Relaxed point defects in SrYCuTe3 (Pnma)

Each is one defect in a periodic cell, named by the atoms that it adds and removes. Nearby atoms may have rearranged, and its site needn't be the most stable one. Unless it was free, the lattice is the bulk crystal's, which may come from another functional.

Te in place of one Y atom (Cu12Sr12Te37Y11, charge -1), relaxed in r2SCAN+rVV10:
72
Lattice="11.3403 0 0 0 12.9679 0 0 0 14.4114" pbc="T T T"
Sr 2.486 3.265 0.008
Sr 8.74 1.121 0.086
Sr 8.824 5.395 0.145
Te 10.548 11.674 1.178
Te 6.548 3.216 1.523
Te 6.539 7.522 1.531
Te 6.527 11.893 1.515
Te 10.752 3.227 1.661
Te 10.741 7.646 1.659
Te 3.016 1.089 2.544
Te 3.012 5.446 2.466
Te 2.996 9.799 2.501
Cu 8.672 11.84 3.048
Cu 8.599 3.217 3.179
Cu 8.581 7.598 3.176
Y 5.874 9.718 3.536
Y 5.954 1.061 3.595
Y 5.869 5.359 3.553
Y 0.172 9.981 3.622
Te 0.44 0.137 3.698
Y 0.21 5.365 3.674
Cu 2.967 3.313 4.017
Cu 2.938 7.609 4.012
Cu 2.869 11.893 4.191
Te 8.752 1.036 4.667
Te 8.67 5.421 4.713
Te 8.663 9.765 4.73
Te 5.121 3.239 5.594
Te 5.108 7.547 5.565
Te 0.906 7.668 5.631
Te 5.083 11.88 5.611
Te 0.976 3.292 5.685
Te 0.923 11.803 6.136
Sr 2.98 5.421 7.084
Sr 3.056 1.171 7.169
Sr 8.325 3.227 7.163
Sr 8.286 7.561 7.229
Sr 3.182 9.647 7.194
Sr 8.252 11.917 7.256
Te 10.391 1.104 8.73
Te 10.429 5.406 8.674
Te 10.396 9.729 8.719
Te 6.241 1.112 8.836
Te 6.246 5.394 8.809
Te 6.262 9.723 8.852
Te 2.664 3.277 9.69
Te 2.676 7.53 9.673
Te 2.679 11.886 9.672
Cu 8.404 5.352 10.318
Cu 8.383 1.13 10.395
Cu 8.401 9.717 10.418
Y 11.121 3.266 10.736
Y 11.144 7.558 10.716
Y 11.135 11.899 10.74
Y 5.46 3.266 10.886
Y 5.467 7.536 10.875
Y 5.464 11.914 10.878
Cu 2.729 1.092 11.213
Cu 2.739 9.709 11.202
Cu 2.721 5.407 11.273
Te 8.343 7.494 11.898
Te 8.323 11.918 11.919
Te 8.326 3.275 11.96
Te 0.598 9.711 12.722
Te 0.577 1.1 12.757
Te 0.555 5.43 12.784
Te 4.71 1.103 12.918
Te 4.722 5.409 12.931
Te 4.746 9.721 12.901
Sr 8.448 9.642 14.337
Sr 2.578 11.899 14.339
Sr 2.545 7.594 14.396

Te in place of one Y atom (Cu12Sr12Te37Y11, charge -3), loosely relaxed in r2SCAN+rVV10:
72
Lattice="11.3403 0 0 0 12.9679 0 0 0 14.4114" pbc="T T T"
Sr 2.631 7.574 0.004
Sr 8.537 9.664 0.025
Sr 2.589 3.207 0.122
Sr 8.691 5.411 0.103
Sr 2.966 11.937 0.083
Sr 8.945 1.02 0.25
Te 11.167 11.431 0.809
Te 6.552 3.23 1.525
Te 6.483 7.556 1.548
Te 6.543 11.895 1.528
Te 10.685 3.407 1.59
Te 10.677 7.614 1.647
Te 2.957 5.435 2.504
Te 2.949 9.711 2.536
Te 2.796 1.059 2.609
Te 10.502 12.947 2.969
Cu 8.572 3.329 3.198
Cu 8.528 7.56 3.179
Cu 8.24 11.93 3.465
Y 5.656 1.116 3.552
Y 5.813 5.369 3.572
Y 5.776 9.746 3.601
Y 0.045 10.05 3.586
Y 0.12 5.385 3.676
Cu 2.861 3.284 4.065
Cu 2.933 7.559 4.085
Cu 2.852 11.846 4.14
Te 8.597 5.451 4.774
Te 8.569 9.691 4.783
Te 8.373 1.247 4.921
Te 4.996 3.29 5.633
Te 5.07 7.541 5.629
Te 0.828 7.663 5.615
Te 5.04 11.889 5.641
Te 0.795 3.267 5.655
Te 0.933 11.744 5.919
Sr 2.828 1.107 6.982
Sr 2.833 5.41 7.024
Sr 3.044 9.705 7.157
Sr 8.371 11.93 7.228
Sr 8.358 3.292 7.333
Sr 8.35 7.577 7.294
Te 10.504 1.093 8.736
Te 10.497 5.399 8.719
Te 10.463 9.726 8.749
Te 6.31 1.107 8.845
Te 6.324 5.425 8.852
Te 6.337 9.742 8.86
Te 2.766 3.261 9.625
Te 2.765 7.528 9.623
Te 2.793 11.941 9.66
Cu 8.456 1.086 10.358
Cu 8.474 5.338 10.393
Cu 8.476 9.735 10.434
Y 11.225 7.535 10.713
Y 11.256 11.898 10.737
Y 11.249 3.246 10.759
Y 5.557 3.268 10.875
Y 5.541 7.558 10.873
Y 5.578 11.929 10.871
Cu 2.936 9.73 11.105
Cu 2.858 1.131 11.215
Cu 2.762 5.395 11.211
Te 8.422 7.527 11.934
Te 8.427 3.208 11.976
Te 8.44 11.919 11.958
Te 0.802 9.662 12.625
Te 0.726 1.107 12.746
Te 0.651 5.412 12.782
Te 4.852 1.141 12.896
Te 4.762 5.41 12.901
Te 4.863 9.719 12.885

Te in place of one Y atom (Cu12Sr12Te37Y11, charge -2, atomic moments summing to 0.6 μB), loosely relaxed in r2SCAN+rVV10:
72
Lattice="11.3403 0 0 0 12.9679 0 0 0 14.4114" pbc="T T T"
Sr 8.683 9.682 0.062
Sr 8.824 1.122 0.184
Sr 8.857 5.398 0.187
Te 6.618 3.27 1.511
Te 6.564 7.535 1.499
Te 10.703 11.791 1.465
Te 6.579 11.884 1.483
Te 10.819 3.236 1.659
Te 10.804 7.641 1.681
Te 3.227 1.27 2.286
Te 3.043 5.465 2.421
Te 3.033 9.668 2.368
Cu 8.589 7.557 3.131
Cu 8.617 11.871 3.115
Cu 8.648 3.245 3.161
Y 5.876 9.729 3.504
Y 5.991 1.094 3.564
Y 0.239 5.361 3.638
Y 5.88 5.374 3.554
Cu 3.257 11.919 3.612
Y 0.279 9.941 3.712
Cu 2.972 3.363 4.008
Cu 2.965 7.577 4.013
Te 1.005 0.011 4.118
Te 8.769 1.06 4.653
Te 8.69 5.425 4.707
Te 8.655 9.707 4.681
Te 5.093 3.226 5.593
Te 5.104 7.574 5.573
Te 4.956 11.883 5.553
Te 0.969 3.376 5.7
Te 0.945 7.599 5.651
Te 0.394 11.546 6.397
Sr 2.816 1.077 7.032
Sr 8.272 3.206 7.112
Sr 3.052 5.405 7.119
Sr 8.296 11.916 7.149
Sr 8.238 7.556 7.206
Sr 3.067 9.676 7.196
Te 10.371 5.41 8.701
Te 6.224 1.084 8.802
Te 10.314 1.137 8.794
Te 6.245 5.4 8.82
Te 6.232 9.742 8.825
Te 10.279 9.675 8.828
Te 2.624 3.227 9.661
Te 2.612 7.55 9.674
Te 2.641 11.91 9.685
Cu 8.29 1.132 10.438
Cu 8.383 5.384 10.391
Cu 8.276 9.722 10.516
Y 11.075 3.273 10.747
Y 5.444 3.236 10.839
Y 11.068 7.539 10.762
Y 5.43 7.566 10.845
Y 11.088 11.91 10.762
Y 5.456 11.922 10.86
Cu 2.713 1.094 11.247
Cu 2.683 5.38 11.211
Cu 2.698 9.718 11.203
Te 8.291 3.275 12.005
Te 8.277 7.517 11.985
Te 8.296 11.926 11.998
Te 0.548 9.732 12.75
Te 0.54 1.105 12.762
Te 0.528 5.428 12.766
Te 4.733 1.108 12.882
Te 4.699 5.406 12.856
Te 4.712 9.738 12.865
Sr 2.501 3.304 14.314
Sr 2.555 7.565 14.29
Sr 2.567 11.937 14.372

Te in place of one Cu atom (Cu11Sr12Te37Y12, charge +3), loosely relaxed in r2SCAN+rVV10:
72
Lattice="11.3403 0 0 0 12.9679 0 0 0 14.4114" pbc="T T T"
Sr 2.587 7.565 0.046
Sr 2.645 3.312 0.099
Sr 8.731 5.435 0.075
Sr 8.733 9.697 0.069
Sr 2.662 11.817 0.102
Sr 8.658 1.081 0.15
Te 6.542 3.237 1.465
Te 6.59 7.571 1.498
Te 6.552 11.892 1.47
Te 10.757 3.22 1.582
Te 10.755 7.569 1.629
Te 10.767 11.913 1.568
Te 2.976 1.083 2.518
Te 2.982 5.418 2.552
Te 2.989 9.712 2.557
Cu 8.586 3.224 3.127
Cu 8.613 11.899 3.121
Cu 8.605 7.567 3.177
Y 5.851 1.083 3.525
Y 5.878 5.404 3.496
Y 5.882 9.73 3.5
Y 0.157 5.394 3.643
Y 0.161 9.742 3.645
Y 0.169 1.084 3.671
Cu 2.908 3.234 4.074
Cu 2.911 7.563 4.09
Cu 2.913 11.9 4.073
Te 8.644 1.077 4.702
Te 8.65 5.369 4.691
Te 8.656 9.764 4.697
Te 5.164 7.566 5.534
Te 5.112 3.236 5.57
Te 5.116 11.898 5.571
Te 0.872 3.243 5.716
Te 0.826 7.567 5.682
Te 0.874 11.891 5.713
Sr 3.073 5.47 6.864
Sr 3.082 9.661 6.859
Sr 3.045 1.085 7.035
Sr 8.285 3.232 7.229
Sr 8.33 7.558 7.175
Sr 8.279 11.896 7.237
Te 10.4 5.419 8.722
Te 10.394 9.697 8.717
Te 10.415 1.08 8.792
Te 6.28 5.424 8.814
Te 6.274 9.696 8.813
Te 6.155 1.083 8.932
Te 2.66 3.684 9.63
Te 2.678 7.549 9.6
Te 2.62 11.445 9.593
Cu 8.358 1.081 10.408
Cu 8.387 5.372 10.401
Cu 8.387 9.75 10.4
Y 11.073 3.34 10.732
Y 11.054 11.776 10.73
Y 11.155 7.558 10.779
Te 2.893 1.064 10.859
Y 5.589 3.397 10.886
Y 5.487 7.557 10.883
Y 5.571 11.73 10.868
Cu 2.75 9.503 11.349
Cu 2.736 5.634 11.385
Te 8.347 7.562 11.943
Te 8.368 3.228 12.001
Te 8.344 11.895 11.993
Te 0.686 1.067 12.812
Te 0.576 5.403 12.837
Te 0.585 9.722 12.822
Te 4.772 5.437 12.965
Te 4.766 9.693 12.952
Te 4.873 1.089 13.053

Sr in place of one Te atom (Cu12Sr13Te35Y12, charge +2), relaxed in r2SCAN+rVV10:
72
Lattice="11.3403 0 0 0 12.9679 0 0 0 14.4114" pbc="T T T"
Sr 8.756 1.085 0.045
Sr 2.539 3.249 0.014
Sr 2.584 7.568 0.038
Sr 2.541 11.885 0.017
Te 6.613 7.568 1.435
Te 6.677 3.237 1.548
Te 6.68 11.899 1.548
Te 10.758 7.568 1.62
Te 10.765 3.257 1.66
Te 10.764 11.88 1.658
Te 3.116 1.083 2.487
Te 3.027 5.404 2.512
Te 3.028 9.73 2.516
Cu 8.605 7.565 3.151
Cu 8.661 3.228 3.278
Cu 8.662 11.903 3.279
Y 6.009 1.083 3.55
Y 5.937 5.458 3.49
Y 5.939 9.677 3.489
Y 0.285 1.084 3.598
Y 0.207 5.448 3.665
Y 0.207 9.692 3.667
Cu 3.02 3.217 3.997
Cu 3.021 11.917 4.001
Cu 2.935 7.566 4.073
Te 8.704 5.438 4.76
Te 8.705 9.692 4.76
Te 8.818 1.081 4.932
Te 5.174 3.315 5.52
Te 5.178 11.819 5.519
Te 5.123 7.569 5.569
Te 1.023 3.246 5.67
Te 0.916 7.568 5.731
Te 1.026 11.894 5.676
Sr 3.599 1.083 7.115
Sr 3.093 5.436 7.15
Sr 3.094 9.702 7.151
Sr 8.007 3.36 7.279
Sr 8.207 7.563 7.317
Sr 8.006 11.769 7.279
Sr 0.017 1.086 7.861
Te 10.335 5.284 8.728
Te 10.33 9.844 8.733
Te 6.113 5.424 8.895
Te 6.114 9.704 8.895
Te 6.373 1.08 8.951
Te 2.458 3.151 9.604
Te 2.461 11.981 9.606
Te 2.559 7.567 9.677
Cu 9.052 1.079 10.079
Cu 8.33 5.377 10.405
Cu 8.325 9.768 10.408
Y 11.032 7.565 10.704
Y 5.315 3.231 10.893
Y 5.335 7.565 10.926
Y 5.314 11.897 10.894
Y 11.008 3.301 10.961
Y 11.006 11.83 10.96
Cu 2.606 5.347 11.197
Cu 2.611 9.787 11.197
Cu 2.646 1.082 11.27
Te 8.199 3.178 11.898
Te 8.245 7.57 11.905
Te 8.197 11.962 11.901
Te 0.523 5.46 12.819
Te 0.525 9.671 12.814
Te 0.527 1.081 12.86
Te 4.653 1.081 12.926
Te 4.615 5.372 12.897
Te 4.617 9.755 12.898
Sr 8.736 5.391 14.397
Sr 8.738 9.745 14.396

Sr in place of one Te atom (Cu12Sr13Te35Y12, charge +4), relaxed in r2SCAN+rVV10:
72
Lattice="11.3403 0 0 0 12.9679 0 0 0 14.4114" pbc="T T T"
Sr 2.6 11.886 0
Sr 8.818 1.081 0.084
Sr 8.747 5.425 0.086
Sr 2.767 7.565 0.116
Sr 8.747 9.7 0.096
Te 6.569 7.562 1.408
Te 6.7 3.225 1.545
Te 6.696 11.908 1.543
Te 10.813 3.253 1.64
Te 10.81 7.556 1.628
Te 10.811 11.877 1.639
Te 3.143 1.091 2.427
Te 3.04 5.377 2.521
Te 3.042 9.747 2.512
Cu 8.601 7.564 3.07
Cu 8.698 3.219 3.256
Cu 8.695 11.914 3.254
Y 6.022 1.082 3.533
Y 5.939 5.448 3.478
Y 5.937 9.682 3.474
Y 0.325 1.082 3.571
Y 0.243 5.425 3.672
Y 0.241 9.691 3.658
Cu 2.992 11.947 3.942
Cu 2.98 3.187 3.973
Cu 2.951 7.566 4.051
Te 8.726 5.465 4.685
Te 8.725 9.665 4.677
Te 8.857 1.079 4.94
Te 5.125 3.295 5.489
Te 5.143 7.568 5.544
Te 5.117 11.837 5.481
Te 1.037 3.206 5.706
Te 0.926 7.565 5.719
Te 1.049 11.904 5.673
Sr 7.906 3.467 7.076
Sr 3.101 5.447 7.12
Sr 3.103 9.687 7.121
Sr 7.884 11.665 7.063
Sr 3.606 1.086 7.177
Sr 8.254 7.57 7.235
Sr 11.238 1.028 7.754
Te 10.346 5.21 8.685
Te 10.337 9.971 8.683
Te 6.137 5.479 8.841
Te 6.136 9.658 8.843
Te 6.55 1.082 8.927
Te 2.468 3.188 9.611
Te 2.456 11.953 9.612
Te 2.581 7.571 9.66
Cu 8.331 5.42 10.331
Cu 8.332 9.719 10.334
Y 11.044 7.578 10.632
Y 5.341 3.331 10.816
Y 5.329 11.81 10.815
Y 5.368 7.57 10.917
Y 11.13 3.54 11.068
Y 11.116 11.603 11.094
Cu 2.799 1.085 11.205
Cu 2.647 5.387 11.21
Cu 2.638 9.755 11.21
Cu 7.144 1.084 11.476
Te 8.288 7.571 11.883
Te 8.29 3.315 11.977
Te 8.273 11.813 11.993
Te 0.54 1.09 12.669
Te 4.789 1.086 12.85
Te 4.672 5.374 12.884
Te 0.603 5.598 12.874
Te 0.604 9.543 12.885
Te 4.664 9.763 12.882
Sr 2.596 3.259 14.403

Sr in place of one Te atom (Cu12Sr13Te35Y12, charge +3, atomic moments summing to 0.3 μB), relaxed in r2SCAN+rVV10:
72
Lattice="11.3403 0 0 0 12.9679 0 0 0 14.4114" pbc="T T T"
Sr 8.823 1.081 0.073
Sr 8.759 5.424 0.075
Sr 2.648 7.567 0.05
Sr 8.759 9.705 0.077
Te 6.594 7.566 1.422
Te 6.697 3.228 1.541
Te 6.696 11.908 1.54
Te 10.809 3.256 1.647
Te 10.804 7.563 1.627
Te 10.81 11.877 1.646
Te 3.148 1.088 2.436
Te 3.049 5.395 2.502
Te 3.052 9.736 2.5
Cu 8.611 7.564 3.101
Cu 8.691 3.219 3.256
Cu 8.691 11.915 3.255
Y 6.027 1.083 3.537
Y 5.947 5.448 3.48
Y 5.948 9.685 3.478
Y 0.328 1.084 3.576
Y 0.248 5.434 3.663
Y 0.249 9.696 3.658
Cu 3.018 3.203 3.968
Cu 3.024 11.934 3.951
Cu 2.954 7.566 4.05
Te 8.731 5.448 4.705
Te 8.732 9.682 4.701
Te 8.855 1.08 4.924
Te 5.162 3.304 5.503
Te 5.144 7.569 5.545
Te 5.16 11.83 5.499
Te 1.053 3.23 5.671
Te 0.934 7.567 5.718
Te 1.06 11.898 5.66
Sr 3.622 1.084 7.148
Sr 3.106 5.446 7.125
Sr 3.107 9.691 7.127
Sr 7.958 11.702 7.144
Sr 7.97 3.428 7.15
Sr 8.269 7.566 7.252
Sr 0.005 1.064 7.8
Te 10.35 5.242 8.698
Te 10.345 9.902 8.699
Te 6.141 5.473 8.837
Te 6.14 9.66 8.837
Te 6.469 1.082 8.937
Te 2.488 3.181 9.589
Te 2.484 11.957 9.59
Te 2.578 7.57 9.661
Cu 8.327 5.409 10.338
Cu 8.325 9.723 10.34
Y 11.044 7.571 10.668
Y 5.324 3.333 10.821
Y 5.319 11.802 10.82
Y 5.363 7.568 10.91
Y 11.078 3.374 10.989
Y 11.07 11.764 10.998
Cu 2.75 1.084 11.205
Cu 2.628 5.371 11.195
Cu 2.627 9.77 11.195
Cu 7.126 1.084 11.474
Te 8.272 7.566 11.895
Te 8.256 3.317 11.997
Te 8.247 11.813 12.002
Te 0.59 1.085 12.786
Te 4.761 1.083 12.843
Te 0.557 5.503 12.822
Te 0.557 9.634 12.824
Te 4.645 5.388 12.881
Te 4.643 9.746 12.881
Sr 2.584 3.261 14.398
Sr 2.587 11.878 14.405

Sr in place of one Cu atom (Cu11Sr13Te36Y12, charge +1), relaxed in r2SCAN+rVV10:
72
Lattice="11.3403 0 0 0 12.9679 0 0 0 14.4114" pbc="T T T"
Sr 2.598 7.566 0.002
Sr 8.648 1.079 0.06
Sr 2.611 3.248 0.058
Sr 8.736 5.419 0.063
Sr 8.737 9.708 0.063
Sr 2.611 11.882 0.059
Te 6.599 3.252 1.521
Te 6.605 7.564 1.513
Te 6.599 11.876 1.522
Te 10.742 3.232 1.622
Te 10.758 7.564 1.63
Te 10.742 11.896 1.622
Te 3.008 1.082 2.518
Te 3.007 5.409 2.517
Te 3.007 9.72 2.519
Cu 8.611 3.24 3.199
Cu 8.615 7.564 3.197
Cu 8.611 11.888 3.199
Y 5.894 1.08 3.541
Y 5.903 5.394 3.523
Y 5.904 9.733 3.523
Y 0.177 5.385 3.647
Y 0.176 9.745 3.647
Y 0.182 1.081 3.662
Cu 2.927 3.245 4.065
Cu 2.919 7.565 4.062
Cu 2.928 11.887 4.064
Te 8.676 5.392 4.75
Te 8.677 9.736 4.75
Te 8.675 1.08 4.76
Te 5.151 7.564 5.536
Te 5.116 3.243 5.578
Te 5.117 11.886 5.578
Te 0.887 3.242 5.696
Te 0.85 7.564 5.669
Te 0.888 11.887 5.695
Sr 3.064 5.49 6.926
Sr 3.065 9.641 6.925
Sr 3.056 1.081 7.017
Sr 8.293 7.562 7.225
Sr 8.267 3.231 7.278
Sr 8.266 11.893 7.278
Te 10.404 5.438 8.7
Te 10.404 9.691 8.697
Te 10.447 1.081 8.779
Te 6.263 5.444 8.815
Te 6.263 9.682 8.813
Te 6.178 1.08 8.921
Te 2.673 3.605 9.452
Te 2.667 11.519 9.452
Te 2.679 7.561 9.653
Cu 8.387 1.079 10.399
Cu 8.393 5.403 10.371
Cu 8.394 9.725 10.367
Y 11.08 3.359 10.728
Y 11.078 11.767 10.725
Y 11.171 7.564 10.763
Y 5.561 3.387 10.878
Y 5.456 7.563 10.897
Y 5.562 11.739 10.877
Sr 2.705 1.078 11.008
Cu 2.739 5.507 11.299
Cu 2.742 9.614 11.3
Te 8.346 7.565 11.939
Te 8.351 11.863 11.95
Te 8.351 3.265 11.951
Te 0.588 5.408 12.818
Te 0.589 9.722 12.816
Te 0.362 1.082 12.9
Te 4.99 1.078 13.026
Te 4.747 5.418 12.954
Te 4.749 9.71 12.953

Y in place of one Te atom (Cu12Sr12Te35Y13, charge +1, atomic moments summing to 1.1 μB), loosely relaxed in r2SCAN+rVV10:
72
Lattice="11.3403 0 0 0 12.9679 0 0 0 14.4114" pbc="T T T"
Sr 8.754 1.081 0.003
Sr 2.518 3.233 0.007
Sr 2.56 7.575 0.05
Sr 2.517 11.893 0.006
Te 6.623 7.57 1.441
Te 6.663 3.235 1.529
Te 6.665 11.9 1.526
Te 10.747 7.572 1.649
Te 10.756 3.25 1.667
Te 10.759 11.883 1.67
Te 3.062 1.079 2.539
Te 2.995 5.375 2.546
Te 2.995 9.769 2.558
Cu 8.599 7.567 3.192
Cu 8.642 3.23 3.265
Cu 8.644 11.901 3.265
Y 5.979 1.082 3.541
Y 5.925 5.455 3.48
Y 5.927 9.683 3.482
Y 0.226 1.083 3.644
Y 0.175 5.435 3.69
Y 0.174 9.712 3.703
Cu 2.974 3.201 4.093
Cu 2.922 7.568 4.066
Cu 2.966 11.942 4.122
Te 8.68 5.424 4.777
Te 8.677 9.708 4.78
Te 8.756 1.081 4.879
Te 5.192 3.329 5.522
Te 5.205 11.807 5.527
Te 5.115 7.569 5.556
Te 0.908 7.565 5.734
Te 0.936 3.207 5.763
Te 0.923 11.932 5.786
Sr 3.625 1.08 7.089
Sr 3.096 5.431 7.141
Sr 3.095 9.708 7.141
Sr 8.15 3.302 7.341
Sr 8.213 7.552 7.337
Sr 8.21 11.824 7.371
Y 0.249 1.116 8.05
Te 10.352 5.345 8.745
Te 10.341 9.703 8.738
Te 6.358 1.082 8.941
Te 6.128 5.41 8.881
Te 6.133 9.717 8.873
Te 2.479 12.009 9.542
Te 2.462 3.139 9.557
Te 2.568 7.566 9.66
Cu 9.231 1.101 9.767
Cu 8.336 5.388 10.41
Cu 8.332 9.736 10.411
Y 11.047 7.561 10.755
Y 11.015 11.858 10.831
Y 5.316 3.232 10.878
Y 11.02 3.284 10.913
Y 5.341 7.569 10.904
Y 5.317 11.9 10.869
Cu 2.618 1.086 11.238
Cu 2.586 5.336 11.174
Cu 2.595 9.802 11.161
Te 8.217 11.969 11.839
Te 8.205 3.175 11.866
Te 8.23 7.562 11.926
Te 0.521 1.065 12.846
Te 0.538 5.438 12.838
Te 0.532 9.7 12.803
Te 4.627 1.079 12.904
Te 4.594 5.376 12.881
Te 4.597 9.762 12.877
Sr 8.742 5.379 14.371
Sr 8.751 9.761 14.356

Y in place of one Te atom (Cu12Sr12Te35Y13, charge +3), loosely relaxed in r2SCAN+rVV10:
72
Lattice="11.3403 0 0 0 12.9679 0 0 0 14.4114" pbc="T T T"
Sr 8.751 1.085 0.041
Sr 2.546 3.236 0.038
Sr 2.546 11.895 0.042
Sr 2.618 7.567 0.112
Te 6.597 7.571 1.407
Te 6.656 3.24 1.526
Te 6.659 11.896 1.525
Te 10.74 7.569 1.624
Te 10.758 3.264 1.671
Te 10.76 11.874 1.67
Te 3.047 1.081 2.56
Te 2.977 5.356 2.587
Te 2.982 9.775 2.59
Cu 8.583 7.564 3.142
Cu 8.638 3.228 3.268
Cu 8.641 11.9 3.268
Y 5.974 1.084 3.518
Y 5.917 5.467 3.461
Y 5.922 9.669 3.463
Y 0.197 1.085 3.606
Y 0.149 5.459 3.683
Y 0.153 9.681 3.682
Cu 2.958 3.18 4.119
Cu 2.912 7.564 4.083
Cu 2.958 11.95 4.121
Te 8.664 5.439 4.759
Te 8.668 9.688 4.758
Te 8.749 1.081 4.894
Te 5.193 3.341 5.507
Te 5.195 11.795 5.507
Te 5.121 7.57 5.552
Te 0.891 7.57 5.743
Te 0.915 3.167 5.801
Te 0.92 11.979 5.811
Sr 3.758 1.083 7.088
Sr 3.099 5.445 7.122
Sr 3.099 9.696 7.121
Sr 8.089 3.346 7.278
Sr 8.189 7.561 7.329
Sr 8.088 11.78 7.28
Y 0.272 1.093 8.005
Te 10.35 5.316 8.737
Te 10.344 9.805 8.737
Te 6.433 1.081 8.941
Te 6.114 5.406 8.887
Te 6.114 9.719 8.885
Te 2.451 3.103 9.545
Te 2.452 12.031 9.543
Te 2.563 7.571 9.647
Cu 9.232 1.079 9.851
Cu 8.336 5.38 10.401
Cu 8.331 9.762 10.403
Y 11.04 7.563 10.717
Y 5.35 3.221 10.887
Y 5.34 7.564 10.905
Y 11.038 11.784 10.946
Y 5.347 11.905 10.885
Y 11.042 3.346 10.954
Cu 2.597 5.372 11.168
Cu 2.602 9.776 11.165
Cu 2.646 1.082 11.265
Te 8.241 3.149 11.842
Te 8.239 11.989 11.842
Te 8.243 7.569 11.903
Te 0.518 1.077 12.829
Te 0.555 5.466 12.83
Te 0.554 9.665 12.822
Te 4.646 1.08 12.917
Te 4.602 5.358 12.867
Te 4.602 9.77 12.869
Sr 8.724 5.377 14.367
Sr 8.727 9.759 14.365

Y in place of one Te atom (Cu12Sr12Te35Y13, charge +5), loosely relaxed in r2SCAN+rVV10:
72
Lattice="11.3403 0 0 0 12.9679 0 0 0 14.4114" pbc="T T T"
Sr 8.777 5.447 0.02
Sr 8.771 9.686 0.026
Y 4.699 1.136 1.371
Te 6.612 7.569 1.516
Te 10.876 3.185 1.638
Te 10.782 7.56 1.63
Te 10.855 11.924 1.644
Te 6.743 3.126 1.772
Te 6.699 12.041 1.763
Te 3.083 5.32 2.314
Te 3.064 9.775 2.322
Cu 8.625 7.56 3.184
Cu 8.894 3.114 3.335
Cu 8.864 12.012 3.329
Y 5.873 5.504 3.613
Y 5.86 9.639 3.601
Y 0.327 1.067 3.659
Y 0.262 5.419 3.651
Y 0.248 9.692 3.662
Cu 2.983 7.561 3.93
Y 6.409 1.085 4.2
Cu 3.023 3.662 4.19
Cu 3.009 11.445 4.193
Te 8.713 5.36 4.705
Te 8.697 9.767 4.7
Te 9.086 1.08 5.018
Te 0.992 7.554 5.647
Te 5.019 7.571 5.616
Te 5.061 11.862 5.647
Te 1.024 3.216 5.658
Te 5.075 3.271 5.653
Te 1.015 11.897 5.668
Sr 8.229 7.56 7.175
Sr 3.028 1.08 7.301
Sr 2.984 5.428 7.301
Sr 2.979 9.696 7.307
Sr 8.17 3.296 7.395
Sr 8.172 11.828 7.387
Te 10.338 5.389 8.616
Te 10.338 9.738 8.615
Te 10.314 1.078 8.714
Te 6.149 5.453 8.817
Te 6.152 9.67 8.816
Te 6.137 1.078 8.914
Te 2.565 3.26 9.778
Te 2.562 7.561 9.755
Te 2.564 11.87 9.776
Cu 8.325 5.4 10.34
Cu 8.325 9.725 10.337
Cu 8.321 1.079 10.433
Y 10.963 7.564 10.594
Y 10.969 3.264 10.679
Y 10.969 11.858 10.681
Y 5.409 3.363 10.82
Y 5.407 11.76 10.816
Y 5.362 7.562 10.912
Cu 2.508 1.08 11.184
Cu 2.672 5.439 11.299
Cu 2.671 9.691 11.294
Te 8.231 7.564 11.899
Te 8.207 3.266 11.961
Te 8.206 11.859 11.959
Te 0.412 1.075 12.728
Te 0.363 5.497 12.676
Te 0.367 9.633 12.677
Te 4.525 1.078 12.944
Te 4.698 5.391 12.955
Te 4.696 9.732 12.951
Sr 2.237 3.456 13.961
Sr 2.249 11.672 13.992
Sr 2.47 7.561 14.251
Sr 8.872 1.077 14.382

Y in place of one Te atom (Cu12Sr12Te35Y13, charge -1), loosely relaxed in r2SCAN+rVV10:
72
Lattice="11.3403 0 0 0 12.9679 0 0 0 14.4114" pbc="T T T"
Sr 8.756 1.089 0.012
Sr 2.554 7.57 0.042
Te 6.646 7.57 1.433
Te 6.661 3.237 1.527
Te 6.67 11.904 1.526
Te 10.73 7.568 1.64
Te 10.749 3.249 1.664
Te 10.75 11.887 1.67
Te 3.072 1.083 2.543
Te 3.002 5.37 2.543
Te 2.998 9.772 2.55
Cu 8.601 7.564 3.205
Cu 8.634 3.225 3.265
Cu 8.636 11.908 3.272
Y 5.931 5.454 3.478
Y 5.929 9.675 3.48
Y 0.232 1.089 3.645
Y 5.981 1.088 3.563
Y 0.175 5.433 3.678
Y 0.172 9.71 3.685
Cu 2.93 7.571 4.044
Cu 2.976 3.201 4.099
Cu 2.961 11.944 4.115
Te 8.679 5.416 4.79
Te 8.68 9.716 4.788
Te 8.757 1.086 4.871
Te 5.195 3.35 5.532
Te 5.203 11.798 5.522
Te 5.112 7.566 5.556
Te 0.928 7.566 5.729
Te 0.937 3.22 5.761
Te 0.929 11.923 5.788
Sr 3.655 1.076 7.073
Sr 3.098 5.436 7.147
Sr 3.099 9.703 7.138
Sr 8.143 3.255 7.376
Sr 8.232 7.555 7.357
Sr 8.18 11.861 7.398
Y 0.224 1.131 8.018
Te 10.338 5.332 8.75
Te 10.343 9.742 8.738
Te 6.297 1.08 8.927
Te 6.131 5.416 8.872
Te 6.13 9.712 8.866
Te 2.453 3.096 9.531
Te 2.466 12.048 9.523
Cu 9.366 1.07 9.745
Te 2.566 7.571 9.678
Cu 8.336 5.391 10.426
Cu 8.339 9.724 10.413
Y 11.04 7.561 10.747
Y 5.286 3.225 10.853
Y 11.044 3.244 10.929
Y 5.339 7.572 10.898
Y 5.288 11.907 10.853
Y 11.036 11.885 10.873
Cu 2.579 5.297 11.165
Cu 2.595 9.858 11.155
Cu 2.585 1.091 11.26
Te 8.206 11.952 11.833
Te 8.198 3.168 11.851
Te 8.225 7.565 11.932
Te 0.535 5.442 12.828
Te 0.531 9.696 12.802
Te 0.541 1.064 12.912
Te 4.612 1.076 12.916
Te 4.596 5.37 12.878
Te 4.595 9.764 12.881
Sr 2.508 3.235 14.405
Sr 8.752 5.365 14.369
Sr 8.762 9.775 14.369
Sr 2.505 11.885 14.406
